Relaxed structures: P6222 NbGe2(10-10) on Fm-3m Rh(100)

2 cells of NbGe2(10-10) on 9 of Rh(100), with [1-213] along [011]; the film is strained by +1.1% and −4.5% in the plane and +1.1% along its normal. The learned potential PET-MAD placed the film on the substrate, for up to three pairs of terminations. DFT then relaxed up to 6 Å on each side of the interface, with the rest of the substrate held and the rest of the film rigid, and the same atoms of each slab alone.

The interface (36 Ge, 18 Nb and 63 Rh atoms), relaxed in r2SCAN+rVV10:
117
Lattice="-8.0494 0 0 -2.6831 -8.0494 0 0 0 38.4" pbc="T T F"
Rh -8.044 -5.369 6.668
Rh -5.361 -5.369 6.668
Rh -2.678 -5.369 6.668
Rh -8.044 -2.686 6.668
Rh -5.361 -2.686 6.668
Rh -2.678 -2.686 6.668
Rh -8.044 -0.003 6.668
Rh -5.361 -0.003 6.668
Rh -2.678 -0.003 6.668
Rh -9.389 -6.71 8.476
Rh -6.706 -6.71 8.476
Rh -4.023 -6.71 8.476
Rh -9.389 -4.027 8.476
Rh -6.706 -4.027 8.476
Rh -4.023 -4.027 8.476
Rh -6.706 -1.344 8.476
Rh -4.023 -1.344 8.476
Rh -1.34 -1.344 8.476
Rh -8.049 -5.367 10.37
Rh -5.366 -5.367 10.37
Rh -2.682 -5.367 10.37
Rh -8.049 -2.683 10.37
Rh -5.366 -2.683 10.37
Rh -2.683 -2.683 10.37
Rh -5.366 0 10.37
Rh -2.683 0 10.37
Rh 0.001 0 10.37
Rh -9.391 -6.708 12.264
Rh -6.708 -6.708 12.264
Rh -4.025 -6.708 12.264
Rh -6.708 -4.025 12.264
Rh -4.025 -4.025 12.264
Rh -1.342 -4.025 12.264
Rh -6.708 -1.342 12.264
Rh -4.025 -1.342 12.264
Rh -1.342 -1.342 12.264
Rh -8.059 -8.032 14.149
Rh -8.045 -2.7 14.142
Rh -10.726 -8.043 14.163
Rh -8.056 -5.376 14.177
Rh -5.37 -5.382 14.175
Rh -2.676 -5.364 14.166
Rh -5.368 -2.693 14.165
Rh -2.683 -2.687 14.162
Rh -2.678 -0.008 14.163
Rh -3.989 -6.737 16.047
Rh -4.014 -4.009 16.036
Rh -6.725 -1.334 16.007
Rh -4.05 -1.332 16.019
Rh -1.301 -1.347 16.021
Rh -9.401 -6.715 16.089
Rh -6.724 -6.735 16.064
Rh -9.375 -3.998 16.067
Rh -6.745 -4.038 16.063
Rh -5.372 -5.367 17.863
Rh -2.691 -5.288 17.863
Rh -5.369 -2.725 17.873
Rh -8.003 -2.617 17.938
Rh -5.462 -0.044 17.933
Rh -2.585 -0.011 17.857
Rh -2.752 -2.612 17.976
Rh -8.018 -5.393 18.115
Rh -2.679 -7.885 18.397
Nb -1.397 -3.755 19.701
Nb -6.612 -7.507 19.753
Ge -2.61 -6.053 20.14
Ge -5.264 -1.769 20.06
Ge -5.409 -5.258 20.237
Ge -8.159 -1.455 20.155
Ge -2.711 -1.646 20.664
Ge -8.01 -5.605 20.861
Nb -9.166 -7.962 21.669
Nb -4.234 -7.389 21.692
Nb -3.778 -3.928 21.749
Nb -6.85 -3.3 21.709
Ge -6.694 -7.661 22.546
Ge -1.297 -3.623 22.526
Ge -2.449 -5.941 23.102
Ge -5.55 -5.365 23.131
Ge -5.112 -1.903 23.099
Ge -8.232 -1.324 23.097
Nb -8.027 -5.646 23.945
Nb -2.651 -1.619 23.945
Ge -9.159 -7.999 24.545
Ge -6.882 -3.287 24.541
Ge -4.197 -7.317 24.55
Ge -3.787 -3.97 24.553
Ge -6.677 -7.657 25.288
Ge -1.311 -3.633 25.288
Nb -2.451 -5.975 26.018
Nb -5.542 -5.315 26.017
Nb -5.135 -1.95 26.018
Nb -8.225 -1.29 26.017
Ge -8.021 -5.643 26.838
Ge -2.655 -1.618 26.838
Ge -9.168 -7.956 27.477
Ge -4.186 -7.36 27.483
Ge -3.801 -3.932 27.477
Ge -6.869 -3.335 27.483
Nb -6.68 -7.654 28.17
Nb -1.314 -3.629 28.17
Ge -2.414 -5.972 28.924
Ge -5.571 -5.318 28.918
Ge -5.097 -1.948 28.924
Ge -8.254 -1.293 28.918
Ge -8.015 -5.648 29.812
Ge -2.649 -1.623 29.812
Nb -9.126 -8.018 30.304
Nb -4.229 -7.299 30.305
Nb -3.759 -3.993 30.304
Nb -6.912 -3.274 30.305
Ge -6.677 -7.662 31.133
Ge -1.31 -3.637 31.133
Ge -5.756 -5.241 31.741
Ge -8.44 -1.217 31.741
Ge -2.223 -6.05 31.75
Ge -4.906 -2.026 31.75

The strained slab of P6222 NbGe2(10-10) alone (36 Ge and 18 Nb atoms), relaxed in r2SCAN+rVV10:
54
Lattice="-8.0494 0 0 -2.6831 -8.0494 0 0 0 25.6" pbc="T T F"
Nb -6.684 -7.671 6.86
Nb -1.317 -3.646 6.86
Ge -2.631 -5.857 7.066
Ge -5.369 -5.461 7.065
Ge -5.314 -1.832 7.066
Ge -8.052 -1.436 7.065
Ge -8.025 -5.658 7.926
Ge -2.659 -1.633 7.926
Nb -9.184 -7.951 8.681
Nb -4.183 -7.391 8.682
Nb -3.817 -3.926 8.681
Nb -6.866 -3.366 8.682
Ge -6.683 -7.67 9.543
Ge -1.317 -3.646 9.543
Ge -2.464 -5.937 10.084
Ge -5.536 -5.38 10.084
Ge -5.147 -1.912 10.084
Ge -8.219 -1.355 10.084
Nb -8.024 -5.658 10.89
Nb -2.658 -1.633 10.89
Ge -9.168 -8.003 11.547
Ge -4.197 -7.338 11.547
Ge -3.802 -3.978 11.547
Ge -6.88 -3.313 11.547
Ge -6.682 -7.671 12.278
Ge -1.315 -3.646 12.278
Nb -2.456 -5.989 13.008
Nb -5.546 -5.328 13.008
Nb -5.139 -1.964 13.008
Nb -8.229 -1.304 13.008
Ge -8.025 -5.656 13.829
Ge -2.659 -1.631 13.829
Ge -9.172 -7.97 14.467
Ge -4.19 -7.373 14.473
Ge -3.805 -3.945 14.467
Ge -6.873 -3.349 14.473
Nb -6.684 -7.667 15.16
Nb -1.318 -3.642 15.16
Ge -2.419 -5.986 15.915
Ge -5.575 -5.332 15.909
Ge -5.102 -1.961 15.915
Ge -8.258 -1.307 15.909
Ge -8.02 -5.661 16.802
Ge -2.654 -1.637 16.802
Nb -9.13 -8.031 17.294
Nb -4.233 -7.312 17.296
Nb -3.763 -4.007 17.294
Nb -6.916 -3.288 17.296
Ge -6.681 -7.676 18.124
Ge -1.315 -3.651 18.124
Ge -2.227 -6.064 18.741
Ge -5.761 -5.255 18.731
Ge -4.91 -2.039 18.741
Ge -8.444 -1.23 18.731

The interface (36 Ge, 18 Nb and 63 Rh atoms), relaxed in r2SCAN+rVV10:
117
Lattice="-8.0494 0 0 -2.6831 -8.0494 0 0 0 38.4" pbc="T T F"
Rh -8.044 -5.369 6.769
Rh -5.361 -5.369 6.769
Rh -2.678 -5.369 6.769
Rh -8.044 -2.686 6.769
Rh -5.361 -2.686 6.769
Rh -2.678 -2.686 6.769
Rh -8.044 -0.003 6.769
Rh -5.361 -0.003 6.769
Rh -2.678 -0.003 6.769
Rh -9.389 -6.71 8.577
Rh -6.706 -6.71 8.577
Rh -4.023 -6.71 8.577
Rh -9.389 -4.027 8.577
Rh -6.706 -4.027 8.577
Rh -4.023 -4.027 8.577
Rh -6.706 -1.344 8.577
Rh -4.023 -1.344 8.577
Rh -1.34 -1.344 8.577
Rh -8.049 -5.367 10.471
Rh -5.366 -5.367 10.471
Rh -2.682 -5.367 10.471
Rh -8.049 -2.683 10.471
Rh -5.366 -2.683 10.471
Rh -2.683 -2.683 10.471
Rh -5.366 0 10.471
Rh -2.683 0 10.471
Rh 0.001 0 10.471
Rh -9.391 -6.708 12.365
Rh -6.708 -6.708 12.365
Rh -4.025 -6.708 12.365
Rh -6.708 -4.025 12.365
Rh -4.025 -4.025 12.365
Rh -1.342 -4.025 12.365
Rh -6.708 -1.342 12.365
Rh -4.025 -1.342 12.365
Rh -1.342 -1.342 12.365
Rh -5.366 -5.342 14.246
Rh -2.683 -0.025 14.246
Rh -8.05 -5.349 14.255
Rh -2.684 -5.349 14.257
Rh -8.05 -2.682 14.289
Rh -5.361 -2.677 14.273
Rh -2.689 -2.689 14.276
Rh -8.051 -0.019 14.255
Rh -5.365 -0.02 14.256
Rh -9.392 -6.713 16.089
Rh -6.7 -6.699 16.08
Rh -4.034 -6.724 16.084
Rh -6.715 -3.984 16.16
Rh -4.034 -3.998 16.174
Rh -1.335 -4.006 16.163
Rh -6.719 -1.358 16.166
Rh -4.019 -1.37 16.177
Rh -1.33 -1.38 16.165
Rh -8.027 -7.975 17.969
Rh -5.328 -8.027 17.982
Rh -8.012 -5.357 17.961
Rh -5.413 -5.401 17.981
Rh -2.703 -5.444 17.962
Rh -0.044 -0.011 18
Rh -2.594 -2.729 18.21
Rh -5.456 -2.644 18.214
Rh -8.06 -2.757 19.386
Ge -4.086 -4.26 19.597
Ge -3.962 -1.129 19.621
Ge -9.351 -4.829 19.814
Ge -6.721 -0.715 19.767
Ge -6.661 -4.802 20.109
Ge -1.383 -0.697 20.083
Nb -7.916 -7.071 21.159
Nb -2.827 -6.474 21.159
Nb -2.517 -2.949 21.268
Nb -5.531 -2.536 21.268
Ge -5.371 -6.775 21.874
Ge -8.049 -2.748 21.974
Ge -9.188 -5.043 22.628
Ge -4.206 -4.522 22.604
Ge -3.851 -0.976 22.615
Ge -6.923 -0.45 22.615
Nb -6.701 -4.753 23.364
Nb -1.356 -0.743 23.36
Ge -7.838 -7.098 24.034
Ge -2.904 -6.449 24.036
Ge -2.487 -3.068 24.056
Ge -5.573 -2.428 24.059
Ge -5.371 -6.772 24.738
Ge -8.055 -2.747 24.784
Nb -9.192 -5.09 25.5
Nb -4.233 -4.43 25.499
Nb -3.826 -1.066 25.5
Nb -6.916 -0.406 25.499
Ge -6.712 -4.757 26.285
Ge -1.346 -0.732 26.285
Ge -7.871 -7.078 26.956
Ge -2.868 -6.465 26.963
Ge -2.505 -3.054 26.956
Ge -5.551 -2.441 26.963
Nb -5.371 -6.771 27.681
Nb -8.054 -2.746 27.681
Ge -9.174 -5.066 28.433
Ge -4.246 -4.457 28.435
Ge -3.808 -1.041 28.433
Ge -6.93 -0.432 28.435
Ge -6.71 -4.759 29.05
Ge -1.344 -0.734 29.05
Nb -7.838 -7.08 29.78
Nb -2.9 -6.461 29.787
Nb -2.471 -3.055 29.78
Nb -5.583 -2.436 29.787
Ge -5.37 -6.782 30.752
Ge -8.054 -2.758 30.752
Ge -9.225 -5.331 31.453
Ge -4.185 -4.188 31.451
Ge -3.859 -1.306 31.453
Ge -6.868 -0.164 31.451
Nb -6.707 -4.765 31.706
Nb -1.341 -0.74 31.706

The strained slab of P6222 NbGe2(10-10) alone (36 Ge and 18 Nb atoms), relaxed in r2SCAN+rVV10:
54
Lattice="-8.0494 0 0 -2.6831 -8.0494 0 0 0 25.6" pbc="T T F"
Ge -9.287 -4.855 6.813
Ge -4.142 -4.67 6.812
Ge -3.92 -0.831 6.813
Ge -6.825 -0.645 6.813
Ge -6.714 -4.763 7.507
Ge -1.348 -0.738 7.507
Nb -7.919 -7.023 8.301
Nb -2.827 -6.526 8.301
Nb -2.553 -2.998 8.301
Nb -5.51 -2.502 8.301
Ge -5.373 -6.774 8.935
Ge -8.056 -2.75 8.936
Ge -9.182 -5.011 9.648
Ge -4.25 -4.515 9.648
Ge -3.816 -0.986 9.648
Ge -6.933 -0.49 9.648
Nb -6.717 -4.763 10.51
Nb -1.351 -0.738 10.51
Ge -7.858 -7.1 11.112
Ge -2.894 -6.449 11.113
Ge -2.492 -3.076 11.112
Ge -5.577 -2.424 11.113
Ge -5.375 -6.774 11.839
Ge -8.059 -2.75 11.839
Nb -9.198 -5.092 12.589
Nb -4.238 -4.432 12.589
Nb -3.831 -1.068 12.589
Nb -6.921 -0.407 12.589
Ge -6.717 -4.759 13.375
Ge -1.351 -0.734 13.375
Ge -7.876 -7.08 14.046
Ge -2.51 -3.055 14.046
Ge -2.873 -6.467 14.053
Ge -5.557 -2.443 14.053
Nb -5.376 -6.772 14.771
Nb -8.059 -2.748 14.771
Ge -9.18 -5.068 15.523
Ge -4.252 -4.458 15.525
Ge -3.813 -1.043 15.523
Ge -6.935 -0.434 15.525
Ge -6.716 -4.761 16.14
Ge -1.349 -0.736 16.14
Nb -7.843 -7.082 16.87
Nb -2.906 -6.463 16.877
Nb -2.477 -3.057 16.87
Nb -5.589 -2.438 16.877
Ge -5.376 -6.784 17.841
Ge -8.059 -2.76 17.841
Ge -9.231 -5.332 18.543
Ge -4.191 -4.19 18.541
Ge -3.865 -1.308 18.543
Ge -6.874 -0.165 18.541
Nb -6.713 -4.767 18.796
Nb -1.346 -0.742 18.796
